Relaxed structures: amorphous As30Si16S27Se27

A learned potential made each cell by melting and quenching, and DFT then relaxed it at 0 K.

A cell of the glass, with its volume free (30 As, 27 S, 27 Se and 16 Si atoms), relaxed in r2SCAN+rVV10:
100
Lattice="14.1152 0 0 0 14.1152 0 0 0 14.1152" pbc="T T T"
Si 5.286 10.611 0.136
As 0.557 1.861 0.366
Se 12.591 13.374 0.439
S 9.49 2.36 0.582
Si 6.55 7.557 0.899
Se 5.146 12.753 0.869
As 12.725 3.402 1.007
Se 2.468 3.082 1.195
Se 10.04 10.709 1.214
S 11.537 7.433 1.324
S 4.797 6.493 1.483
S 6.564 9.615 1.517
As 0.027 5.342 1.551
As 1.799 12.819 1.752
Se 6.213 3.302 1.945
Se 13.707 10.032 1.888
S 8.019 6.603 2.149
Si 11.553 9.345 2.242
Si 8.312 2.494 2.356
As 13.558 12.354 2.469
Si 6.276 5.488 2.679
As 12.317 6.09 3.035
As 1.141 3.8 3.118
S 8.287 0.496 3.164
As 5.081 12.327 3.236
As 2.699 11.556 3.638
As 4.483 0.593 3.69
As 2.105 13.958 3.916
Se 9.467 3.584 4.013
S 2.441 5.42 3.987
S 13.705 7.458 4.225
S 10.741 9.367 4.227
Se 11.799 0.706 4.381
Si 9.649 1.375 4.553
As 4.101 4.043 4.703
Se 5.857 5.706 4.899
Si 12.141 8.258 5.42
S 6.332 10.175 5.378
As 0.184 10.792 5.64
S 12.808 3.636 5.783
As 7.114 13.299 5.862
Se 2.052 2.028 6.042
S 3.16 8.465 6.057
As 4.8 0.198 6.166
Se 11.023 6.597 6.517
S 0.173 12.944 6.487
Si 12.464 14.077 6.513
Se 8.539 1.053 6.65
S 10.908 12.369 6.606
Si 4.762 9.656 6.756
S 12.866 9.541 6.94
Se 5.561 2.332 7.013
As 14.006 2.16 7.096
As 3.521 3.663 7.069
Si 12.835 5.288 7.102
As 7.85 9.843 7.073
S 0.606 6.284 7.269
As 1.806 9.824 7.362
Se 3.599 11.451 7.518
Si 9.958 13.689 7.868
As 6.994 12.024 8.022
Se 6.124 8.641 8.297
Se 11.578 0.993 8.488
S 12.608 4.745 9.168
Si 0.21 6.005 9.35
S 8.59 12.992 9.316
Se 1.549 0.22 9.357
Se 10.855 9.276 9.626
Se 13.263 11.766 9.575
S 8.485 6.823 9.668
S 5.035 13.737 10.063
As 6.137 1.6 10.388
S 1.863 5.152 10.371
Se 14.03 7.867 10.602
S 4.108 2.623 10.726
Se 3.792 7.996 10.677
As 8.706 8.854 10.689
Si 3.298 0.642 10.752
As 9.2 3.684 10.921
Si 11.75 10.851 10.993
S 2.325 11.088 10.951
As 13.978 13.627 10.955
As 10.076 6.031 11.074
As 1.854 6.961 11.745
Se 11.073 2.447 11.828
Si 3.787 9.907 11.928
Se 10.271 12.304 11.989
Se 5.87 10.857 12.068
S 0.371 2.62 12.34
Se 7.364 3.96 12.497
As 1.401 12.402 12.55
As 12.716 4.003 12.7
S 2.768 0.126 12.753
Se 6.822 7.243 12.794
As 9.213 7.628 12.836
S 12.682 10.096 12.784
As 6.356 1.835 12.891
Se 8.349 0.699 13.8
Si 11.475 11.558 13.777
S 3.411 9.581 14.017

A cell of the glass, with its volume free (30 As, 27 S, 27 Se and 16 Si atoms), relaxed in r2SCAN+rVV10:
100
Lattice="14.2892 0 0 0 14.2892 0 0 0 14.2892" pbc="T T T"
Se 8.279 3.322 0.066
S 4.828 3.854 0.059
As 10.648 3.246 0.525
Se 14.19 12.274 0.57
As 3.037 6.679 0.832
S 9.64 6.376 1.207
As 11.396 7.875 1.175
S 4.824 8.067 1.191
Si 0.347 0.076 1.395
As 10.031 9.958 1.792
As 4.111 4.775 2.033
Se 2.493 14.249 2.145
Se 1.942 3.733 2.374
S 0.015 7.755 2.358
Se 6.494 13.4 2.556
S 2.344 10.111 2.81
Se 13.274 1.133 2.91
Si 4.056 8.831 3.032
Se 11.848 10.829 3.129
Si 9.769 6.018 3.323
Si 2.676 1.856 3.43
As 13.096 6.099 3.36
Se 10.133 3.784 3.686
Si 1.33 8.528 3.824
Se 10.13 14.178 3.791
S 4.751 2.024 3.894
Se 5.885 9.792 3.921
S 11.301 7.254 4.187
Si 8.057 13.377 4.211
Si 5.378 0.013 4.35
Se 3.112 7.178 4.326
Se 7.93 6.81 4.382
Si 10.564 12.054 4.549
S 8.563 11.371 4.782
Si 14.152 0.477 4.938
As 7.048 4.665 5.02
S 0.111 12.646 5.022
As 3.669 12.758 5.113
Se 14.257 5.687 5.41
Se 1.66 1.74 5.476
S 0.242 9.318 5.468
S 7.041 0.282 5.678
As 9.138 3.572 5.895
As 5.343 11.085 5.891
S 11.277 11.798 6.547
S 12.816 0.723 6.594
Se 3.857 4.632 6.595
Si 14.193 7.597 6.68
Si 13.08 12.884 6.7
S 10.123 5.305 6.926
As 6.019 5.626 7.06
As 3.583 9.786 7.06
Se 3.51 13.646 7.359
S 12.561 8.166 7.908
As 4.376 2.807 8.112
S 1.384 7.166 8.128
As 6.728 3.638 8.438
Se 13.151 4.303 8.382
S 13.848 12.059 8.511
As 3.054 11.629 8.648
As 6.482 12.799 8.554
As 10.738 4.22 8.799
As 5.231 9.089 8.861
Se 8.638 7.122 9.228
As 13.942 7.439 9.618
Se 1.31 2.321 9.777
Se 5.686 0.377 9.912
Se 8.565 12.685 9.859
As 5.154 11.309 10
As 13.801 13.842 9.965
As 3.85 4.267 10.062
As 10.655 6.281 10.226
Si 13.939 3.762 10.443
Se 3.808 8.012 10.497
As 8.326 9.153 10.462
Se 6.21 4.356 10.667
S 10.494 9.902 10.669
As 0.049 9.619 10.827
Si 7.661 0.1 11.031
S 8.973 1.764 11.062
As 2.479 9.856 11.35
Se 1.401 13.227 11.372
As 2.952 2.493 11.54
S 0.61 5.364 11.488
S 12.409 2.798 11.572
S 12.394 13.237 11.707
S 9.709 5.086 11.918
S 8.254 8.569 12.674
Si 10.185 9.455 12.715
As 11.676 4.578 12.847
Se 1.013 8.785 12.885
As 1.743 4.119 13.036
Si 14.081 13.542 12.968
As 3.851 5.476 13.08
S 7.363 14.147 13.143
Si 8.788 1.44 13.175
S 11.751 8.126 13.272
S 0.039 1.19 13.901
Se 10.278 11.268 14.086
Se 10.758 0.922 14.164

A cell of the glass, with its volume free (30 As, 27 S, 27 Se and 16 Si atoms), relaxed in r2SCAN+rVV10:
100
Lattice="14.3483 0 0 0 14.3483 0 0 0 14.3483" pbc="T T T"
S 2.338 2.297 0.014
As 3.854 4.054 0.18
As 4.912 12.221 0.162
Se 10.43 11.498 0.251
Se 13.798 11.385 0.534
As 2.429 6.088 0.599
Se 8.369 8.636 0.597
Se 11.373 5.097 0.818
As 6.22 5.782 1.047
Si 1.591 12.035 1.018
As 13.631 4.291 1.1
As 4.385 7.251 1.67
Se 2.619 10.096 1.742
As 10.537 0.572 1.827
Si 9.75 9.98 1.829
As 0.158 6.41 2.082
Se 4.784 13.072 2.429
S 8.487 0.403 2.636
Se 11.382 8.582 2.585
Si 13.749 12.116 2.698
S 1.146 13.332 2.694
Si 4.008 11.095 3.217
Se 9.074 5.084 3.426
As 11.734 13.232 3.353
As 11.089 2.383 3.526
S 1.785 5.647 3.482
Se 8.668 10.941 3.586
S 5.567 9.713 3.721
As 7.586 6.932 3.756
Se 12.841 5.908 4.012
S 14.004 10.675 4.247
Se 0.406 2.61 4.307
As 8.829 1.739 4.51
As 12.045 9.607 4.637
Se 5.722 5.747 4.831
As 10.557 11.633 4.826
As 12.02 0.678 5.103
As 0.361 4.946 5.105
S 3.197 11.357 5.181
S 4.574 0.562 5.385
As 9.96 5.267 5.699
As 3.443 7.585 5.683
Si 5.097 10.494 5.661
S 9.965 0.42 6.018
As 8.677 7.392 6.03
S 1.022 14.076 6.128
S 6.579 11.97 6.159
As 0.228 1.813 6.576
Se 1.27 8.417 6.662
Si 2.934 0.404 6.779
Si 5.497 13.685 6.858
Se 8.351 4.061 7.042
S 3.246 5.754 6.973
As 6.862 5.97 7.003
Se 5.032 8.861 7.2
Se 2.388 2.43 7.582
Se 13.443 11.722 7.801
Se 7.105 0.518 7.908
S 3.802 13.314 8.1
As 12.854 7.28 8.254
As 1.934 6.96 8.433
S 10.572 9.848 8.725
Se 14.338 5.487 8.8
As 8.118 13.085 9.263
Se 10.919 6.277 9.381
Si 12.515 10.39 9.417
As 6.148 11.462 9.468
Se 12.635 0.759 9.555
Si 13.524 13.012 9.671
S 7.985 7.977 9.895
S 13.658 8.664 9.904
Si 10.067 8.27 10.097
S 7.323 3.764 10.443
S 1.12 13.501 10.387
S 1.365 2.652 10.836
Si 0.108 0.951 10.945
As 6.84 9.599 11.047
Se 4.679 1.292 11.13
S 12.509 11.729 11.064
S 8.101 14.169 11.219
S 5.057 12.243 11.278
Si 5.848 3.112 11.867
Si 6.077 14.028 11.89
S 8.355 10.963 11.976
Se 10.6 2.811 12.109
Si 8.548 3.757 12.198
As 4.205 4.773 12.211
Se 11.012 8.571 12.197
As 11.255 5.095 12.748
S 9.045 5.717 12.829
Si 0.881 2.699 12.93
S 13.861 1.044 12.995
As 5.995 6.387 13.028
Se 2.401 7.615 13.114
Se 14.284 4.745 13.154
Si 9.48 9.829 13.335
S 7.189 2.731 13.511
Se 2.702 12.963 13.662
As 4.634 8.323 13.807
S 6.159 14.048 14.032

A cell of the glass, with its volume free (30 As, 27 S, 27 Se and 16 Si atoms), relaxed in r2SCAN+rVV10:
100
Lattice="14.0269 0 0 0 14.0269 0 0 0 14.0269" pbc="T T T"
S 8.509 2.892 0.228
As 11.196 12.325 0.574
S 3.295 6.717 0.656
Se 13.055 10.753 0.65
Si 4 2.318 0.862
S 11.181 1.504 1.458
As 3.605 8.816 1.473
As 7.836 13.065 1.714
Si 2.02 13.398 1.693
Si 9.795 3.055 1.888
Se 5.183 3.928 1.964
As 9.125 9.936 2.018
S 5.76 8.449 2.133
Se 10.711 5.114 2.258
S 0.194 8.035 2.415
S 0.04 13.916 2.36
Se 3.516 0.893 2.557
As 3.63 5.683 2.625
Si 12.8 9.611 2.58
S 1.63 4.656 2.832
As 9.928 12.186 2.752
Se 10.846 8.495 2.878
Se 2.387 11.571 3.025
Se 5.994 12.06 3.01
S 8.853 2.804 3.792
As 6.462 9.817 3.776
Si 0.505 12.507 3.917
S 7.606 6.133 4.012
Si 9.336 4.879 4.063
As 1.278 8.157 4.411
Se 12.915 10.984 4.436
As 1.477 5.638 4.895
As 5.892 2.768 5.045
As 6.714 0.404 5.071
S 13.267 5.54 5.211
As 0.038 1.727 5.28
S 4.803 7.505 5.671
Se 11.715 1.612 5.947
As 13.297 7.706 5.852
Se 0.877 13.556 5.908
S 10.027 5.339 6.022
As 4.501 13.726 6.012
Si 8.184 6.462 6.051
As 5.29 9.675 6.114
Se 3.065 10.632 6.3
S 8.382 8.536 6.374
As 3.93 2.084 6.473
Se 7.438 2.025 6.815
Se 0.653 2.806 7.372
S 6.99 5.52 7.541
S 10.874 12.112 7.456
Si 5.237 6.81 7.668
S 0.681 7.562 7.674
Si 12.61 2.11 7.977
Se 3.551 5.245 8.004
As 0.329 9.719 8.228
As 5.535 13.482 8.266
As 5.5 1.942 8.399
As 8.344 8.52 8.702
As 2.725 10.265 8.674
S 10.674 8.847 8.935
S 11.577 3.672 9.006
S 5.426 8.36 8.988
S 8.016 10.743 9.013
Si 10.148 10.857 9.044
Si 11.18 13.37 9.139
S 13.014 0.393 9.212
Se 9.374 0.721 9.232
S 1.942 12.336 9.295
Si 3.749 13.284 9.872
Si 3.102 5.176 10.237
Si 10.279 2.526 10.275
Se 2.747 1.293 10.364
As 12.905 7.212 10.356
Se 1.111 4.097 10.516
Se 8.316 3.563 10.623
As 9.147 5.83 10.604
Se 13.844 9.408 10.584
S 11.012 11.933 10.7
S 2.617 7.059 11.108
S 4.705 4.197 11.293
As 6.838 6.641 11.348
Se 5.099 12.177 11.327
Si 0.681 6.167 11.464
S 7.848 8.581 11.96
Se 11.551 2.2 12.135
Si 3.755 2.446 12.079
As 12.037 7.489 12.687
As 10.216 5.812 12.807
Se 3.816 9.639 13.218
Se 5.359 1.377 13.288
Se 2.039 13.041 13.489
As 9.917 1.188 13.615
Se 6.791 5.947 13.649
Se 13.854 6.078 13.559
Se 7.797 11.876 13.62
As 4.248 11.964 13.605
S 2.383 2.968 13.662
As 9.773 10.532 13.706
As 8.628 7.484 13.806

A cell of the glass, with its volume free (30 As, 27 S, 27 Se and 16 Si atoms), relaxed in r2SCAN+rVV10:
100
Lattice="14.3424 0 0 0 14.3424 0 0 0 14.3424" pbc="T T T"
Se 5.434 14.12 0.005
As 4.825 4.275 0.203
S 1.391 4.254 0.276
As 14.077 2.739 0.408
Si 10.952 4.875 0.524
As 2.241 9.378 0.487
Si 12.311 10.96 0.563
S 6.526 11.008 0.652
Se 14.022 12.484 0.693
Se 9.566 9.546 1.148
S 4.087 8.508 1.541
S 13.18 9.238 1.474
Se 8.984 4.818 1.673
As 11.321 7.983 1.898
Se 10.545 11.563 1.87
As 5.597 12.656 1.918
As 12.598 3.952 2.036
As 0.95 1.311 2.112
As 8.252 1.178 2.345
Se 13.73 6.036 2.317
Se 3.279 11.916 2.274
Si 4.07 9.932 3.107
Se 1.941 3.199 3.246
As 6.077 1.929 3.394
As 9.332 3.162 3.435
Se 13.384 0.85 3.51
S 6.025 10.155 3.955
As 8.578 13.819 4.169
Se 7.257 3.712 4.535
Si 13.506 6.3 4.602
S 0.12 11.805 4.718
Se 9.092 7.119 4.761
Se 2.894 9.21 4.934
As 6.248 14.26 4.947
S 12.741 8.269 5.027
Si 0.202 13.926 4.997
S 2.248 0.139 5.211
S 1.189 6.152 5.234
Si 2.055 2.279 5.312
Se 11.89 5.055 5.591
Si 5.014 9.458 5.735
Se 9.855 0.714 5.802
Si 11.073 7.204 5.872
S 11.141 11.663 5.913
As 4.141 3.192 6.084
S 5.893 7.586 6.27
As 7.929 8.605 6.295
Si 13.171 12.006 6.415
Se 0.337 2.869 6.701
S 13.475 14.08 6.85
As 6.826 1.208 6.956
Si 1.183 4.964 7.001
As 10.36 13.275 7.339
Se 3.388 4.982 7.516
Se 5.097 10.932 7.458
As 8.285 11.96 7.493
Se 4.493 1.401 7.616
S 10.859 8.121 7.772
As 2.648 10.98 7.89
Se 13.837 10.703 8.186
As 8.745 7.388 8.286
Se 14.304 6.055 8.549
As 6.753 13.625 8.503
As 2.621 8.583 8.846
As 7.617 9.192 9.645
As 9.296 11.023 9.583
As 13.188 12.366 9.816
As 1.043 13.69 9.8
S 12.258 3.378 9.995
Se 2.794 12.044 10.016
Se 8.256 0.269 10.116
S 1.386 3.058 10.247
Si 14.126 4.427 10.155
S 1.015 8.822 10.435
S 4.642 3.503 10.544
S 4.193 8.605 10.492
S 7.546 5.072 10.63
Se 10.593 6.584 10.855
Si 8.162 12.556 11.085
As 2.781 4.429 11.44
S 6.148 11.898 11.497
Si 11.745 4.744 11.566
Si 6.001 4.429 11.897
Si 2.59 8.952 11.865
As 13.834 11.263 11.913
Se 7.857 8.558 11.968
Se 13.779 5.63 12.058
Se 1.207 14.333 12.135
As 8.654 6.311 12.212
Se 11.65 10.569 12.732
As 13.429 13.482 12.893
S 5.109 5.99 13.041
S 10.705 3.659 13.085
S 3.004 10.646 13.093
S 8.822 12.823 13.102
S 2.008 7.609 13.414
As 2.903 3.012 13.483
S 6.508 3.129 13.515
Si 6.742 12.461 13.464
S 11.247 6.884 14.22
